Relaxed crystal structures

Ga3AlO6 (R-3), relaxed in r2SCANh:
{"group": "R-3", "cell": {"a": 4.912, "c": 26.599}, "sites": [["Ga", "6c", 0, 0, 0.0737], ["Ga", "6c", 0, 0, 0.1783], ["Ga", "6c", 0, 0, 0.3214], ["Al", "6c", 0, 0, 0.4257], ["O", "18f", 0.0009, 0.2996, 0.3759], ["O", "18f", 0.0107, 0.6955, 0.1246]]}

NaGaTeO5 (C2/c), relaxed in r2SCANh:
{"group": "C2/c", "cell": {"a": 6.666, "b": 8.965, "c": 7.253, "beta": 114.94}, "sites": [["Na", "4e", 0, 0.3344, 0.25], ["Ga", "4e", 0, 0.6905, 0.25], ["Te", "4a", 0, 0, 0], ["O", "4e", 0, 0.0753, 0.25], ["O", "8f", 0.108, 0.192, 0.6069], ["O", "8f", 0.2029, 0.4398, 0.923]]}

GaSiO3 (P-31m), relaxed in r2SCANh:
{"group": "P-31m", "cell": {"a": 4.641, "c": 6.078}, "sites": [["Ga", "2e", 0, 0, 0.3034], ["Si", "2c", "1/3", "2/3", 0], ["O", "6k", 0.3644, 0, 0.1596]]}

GaSiO3 (C2/c), relaxed in r2SCANh:
{"group": "C2/c", "cell": {"a": 12.719, "b": 9.143, "c": 5.316, "beta": 104.14}, "sites": [["Ga", "8f", 0.0972, 0.9007, 0.3028], ["Si", "8f", 0.3008, 0.0803, 0.2448], ["O", "8f", 0.1665, 0.0564, 0.1562], ["O", "8f", 0.3292, 0.2485, 0.2821], ["O", "8f", 0.3454, 0.0102, 1.0104]]}

GaGeO3 (P-31m), relaxed in r2SCANh:
{"group": "P-31m", "cell": {"a": 4.938, "c": 5.835}, "sites": [["Ga", "2c", "1/3", "2/3", 0], ["Ge", "2e", 0, 0, 0.2936], ["O", "6k", 0.3371, 0, 0.1863]]}

GaGeO3 (P-31m), relaxed in r2SCANh:
{"group": "P-31m", "cell": {"a": 4.863, "c": 6.101}, "sites": [["Ga", "2e", 0, 0, 0.3039], ["Ge", "2c", "1/3", "2/3", 0], ["O", "6k", 0.3553, 0, 0.1689]]}

Ga2Al4O9 (P-3c1), relaxed in r2SCANh:
{"group": "P-3c1", "cell": {"a": 4.82, "c": 13.115}, "sites": [["Ga", "4c", 0, 0, 0.1449], ["Al", "4d", "1/3", "2/3", 0.018], ["Al", "4d", "1/3", "2/3", 0.3142], ["O", "6f", 0.3157, 0, 0.25], ["O", "12g", 0.0275, 0.371, 0.918]]}

Ga2Al4O9 (C2/m), relaxed in r2SCANh:
{"group": "C2/m", "cell": {"a": 11.905, "b": 8.796, "c": 5.676, "beta": 104.22}, "sites": [["Al", "4i", 0.091, 0, 0.7968], ["Ga", "8j", 0.0911, 0.3323, 0.796], ["Al", "4i", 0.339, 0, 0.6813], ["Al", "8j", 0.3413, 0.3348, 0.6825], ["O", "4i", 0.1619, 0, 0.1086], ["O", "8j", 0.1642, 0.3324, 0.1172], ["O", "4i", 0.5014, 0, 0.2596], ["O", "8j", 0.4981, 0.339, 0.258], ["O", "4i", 0.8274, 0, 0.4323], ["O", "8j", 0.8244, 0.3343, 0.4389]]}

NaAgGa2O4 (I-4), relaxed in r2SCANh:
{"group": "I-4", "cell": {"a": 5.09, "c": 8.143}, "sites": [["Na", "2a", 0, 0, 0], ["Ag", "2c", 0, 0.5, 0.25], ["Ga", "2b", 0, 0, 0.5], ["Ga", "2d", 0, 0.5, 0.75], ["O", "8g", 0.1683, 0.2534, 0.6228]]}

NaAgGa2O4 (P-3m1), relaxed in r2SCANh:
{"group": "P-3m1", "cell": {"a": 2.972, "c": 11.494}, "sites": [["Ag", "1a", 0, 0, 0], ["Na", "1b", 0, 0, 0.5], ["Ga", "2d", "1/3", "2/3", 0.269], ["O", "2c", 0, 0, 0.1825], ["O", "2d", "1/3", "2/3", 0.6393]]}
